Relaxed structures from a DFT study of these cases:
- bulk tetragonal (P42/nmc) HfO2; clamped to the polar phase's lattice in its (100) plane, pseudocubic indices, fourfold axis in the plane along the polar phase's long axis
- bulk bcc W; stress-free
- a shorted capacitor of tetragonal (P42/nmc) HfO2 (100) between W(110) electrodes; 8 cation planes thick, clamped to the polar phase's lattice, pseudocubic indices, fourfold axis in the plane along the polar phase's long axis, bcc W strained to fit the film, abrupt single-domain model

They can include metastable forms, forms that only their symmetry keeps from distorting, and reference structures, such as a clean host or a free molecule. Many lattices were held, and may come from another functional. Learned potentials proposed many of the starting structures, and made any amorphous part.

A periodic stack of film and electrode (48 Hf, 96 O and 55 W atoms), relaxed in r2SCAN+rVV10 with its third lattice vector free:
199
Lattice="5.2214 0 0 0 15.0354 0 -2.1592 2.2772 31.6684" pbc="T T T"
Hf 0.2 4.886 0.03
Hf 5.073 14.984 0.002
Hf 2.758 2.58 0.111
O 3.572 11.143 0.907
O 1.195 1.324 1.038
O 3.958 6.194 1.006
O 1.346 6.344 1.027
O 1.46 8.874 1.002
O 0.983 11.391 1.073
O 4.092 8.691 1.238
O 4.208 3.684 1.338
O 3.978 13.656 1.282
O 1.37 13.881 1.343
O 3.79 1.169 1.386
O 1.593 3.845 1.389
Hf 0.129 7.463 2.314
Hf 2.808 5.144 2.396
Hf 2.577 10.052 2.374
Hf 0.108 2.382 2.472
Hf 0.006 12.568 2.484
Hf 2.594 15.009 2.496
O 1.612 6.305 3.574
O 4.248 6.333 3.614
O 0.954 8.826 3.57
O 1.526 11.323 3.625
O 4.105 11.276 3.565
O 1.546 1.228 3.701
O 3.527 8.864 3.739
O 0.943 13.768 3.849
O 3.586 13.845 3.832
O 4.159 1.382 3.869
O 0.872 3.635 3.877
O 3.469 3.943 3.873
Hf 2.544 7.547 4.943
Hf -0.12 10.006 4.89
Hf 2.517 2.552 5.007
Hf -0.114 4.974 4.992
Hf 2.47 12.554 5.002
Hf -0.123 15.054 5.072
O 0.965 6.323 6.132
O 1.477 8.831 6.12
O 3.568 6.258 6.173
O 4.099 8.762 6.184
O 0.915 11.316 6.161
O 3.551 11.262 6.16
O 0.953 1.269 6.285
O 3.544 1.28 6.339
O 1.466 3.781 6.301
O 4.089 3.768 6.301
O 1.481 13.785 6.324
O 4.072 13.808 6.337
Hf -0.081 7.516 7.442
Hf 2.511 10.025 7.445
Hf -0.097 2.512 7.546
Hf 2.543 5.024 7.486
Hf -0.064 12.528 7.505
Hf 2.516 15.048 7.567
O 0.936 8.826 8.643
O 1.485 6.31 8.678
O 4.104 6.275 8.716
O 3.547 8.769 8.674
O 1.494 11.303 8.718
O 4.081 11.292 8.737
O 1.471 1.244 8.842
O 0.952 3.769 8.783
O 3.546 3.781 8.778
O 0.918 13.777 8.814
O 4.095 1.298 8.87
O 3.546 13.831 8.864
Hf -0.097 5.024 10
Hf 2.538 7.528 9.972
Hf -0.076 10.03 9.973
Hf 2.504 12.526 10.039
Hf 2.532 2.522 10.051
Hf -0.1 15.028 10.083
O 0.945 6.3 11.202
O 1.481 8.814 11.15
O 4.089 8.777 11.163
O 1.449 3.769 11.273
O 4.079 3.783 11.256
O 3.561 6.291 11.264
O 0.937 11.288 11.28
O 3.564 11.315 11.311
O 1.473 13.775 11.305
O 0.91 1.222 11.4
O 3.503 1.317 11.416
O 4.062 13.841 11.393
Hf 2.487 5.04 12.488
Hf -0.114 7.559 12.503
Hf 2.477 10.003 12.499
Hf -0.084 12.551 12.548
Hf -0.145 2.538 12.553
Hf 2.459 15.021 12.621
O 3.436 8.637 13.598
O 0.816 8.997 13.584
O 3.557 3.771 13.723
O 1.533 6.414 13.664
O 0.982 3.814 13.754
O 4.155 6.253 13.839
O 0.88 13.879 13.754
O 4.132 1.331 13.948
O 4.171 11.302 13.889
O 1.594 11.369 13.859
O 3.54 13.85 13.944
O 1.494 1.242 13.979
Hf 2.596 2.553 15.059
Hf -0.038 4.984 15.056
Hf 2.716 7.396 15.053
Hf 0.165 10.164 15.091
Hf -0.052 15.06 15.144
Hf 2.706 12.484 15.18
O 1.178 6.185 16.146
O 1.564 8.708 16.143
O -1.046 8.858 16.099
O 3.96 3.865 16.214
O 1.348 3.631 16.286
O 1.45 13.707 16.26
O 3.931 11.358 16.446
O 3.561 1.384 16.492
O 3.798 6.339 16.495
O 1.32 11.21 16.478
O 4.037 13.887 16.508
O 0.927 16.153 16.622
Hf 0.131 7.61 17.394
Hf 2.445 4.971 17.546
Hf 2.783 9.911 17.473
Hf -0.175 2.623 17.552
Hf 0.06 12.569 17.576
Hf 2.497 15.008 17.558
O 0.603 4.336 18.514
O 1.605 6.685 18.494
O 3.689 8.278 18.484
O 3.305 3.389 18.586
O 1.083 9.25 18.561
O 0.724 14.288 18.688
W 3.536 1.904 20.136
W 0.426 5.893 20.114
W 2.778 7.25 20.115
W 1.636 12.871 20.105
W -1.161 14.212 20.086
W -0.306 8.869 20.164
W 1.999 10.29 20.205
W -0.868 11.539 20.15
W 1.22 15.683 20.211
W 0.779 3.221 20.336
W 3.276 4.657 20.347
W 1.232 8.069 22.288
W 0.259 13.548 22.345
W 2.653 14.909 22.335
W 2.229 2.603 22.418
W -0.619 3.971 22.432
W 1.735 5.357 22.399
W -1.101 6.734 22.376
W 3.564 9.428 22.355
W 0.718 10.835 22.363
W 3.113 12.203 22.362
W -0.19 16.258 22.387
W -1.579 1.927 24.587
W 0.781 3.295 24.64
W 3.144 4.668 24.639
W 0.283 6.043 24.603
W 2.638 7.396 24.603
W -0.211 8.779 24.57
W 2.152 10.137 24.563
W -0.69 11.503 24.572
W 1.696 12.865 24.575
W -1.131 14.221 24.582
W 1.255 15.583 24.564
W 2.216 2.607 26.819
W -0.617 4.001 26.837
W -1.176 6.713 26.824
W 1.196 8.102 26.796
W -1.635 9.474 26.788
W 0.731 10.823 26.81
W 3.127 12.171 26.823
W 0.287 13.519 26.786
W 2.705 14.894 26.77
W -0.144 16.255 26.781
W 1.716 5.336 26.908
W 1.259 15.504 28.875
W -1.462 16.948 28.862
W 0.171 6.138 29.012
W 2.475 7.567 28.96
W -0.394 8.82 29.008
W 2.111 10.135 29.048
W 1.699 12.945 28.963
W 0.913 3.145 29.096
W -1.976 4.525 29.069
W -0.682 11.477 29.081
W -1.201 14.193 29.067
O 1.221 11.549 30.487
O 1.566 6.511 30.598
O -1.447 15.684 30.63
O 2.099 3.936 30.712
O -1.054 5.541 30.687
O 1.078 16.622 30.704
Hf 0.543 9.84 31.595
Hf 2.982 12.28 31.622
Hf 0.292 14.919 31.651
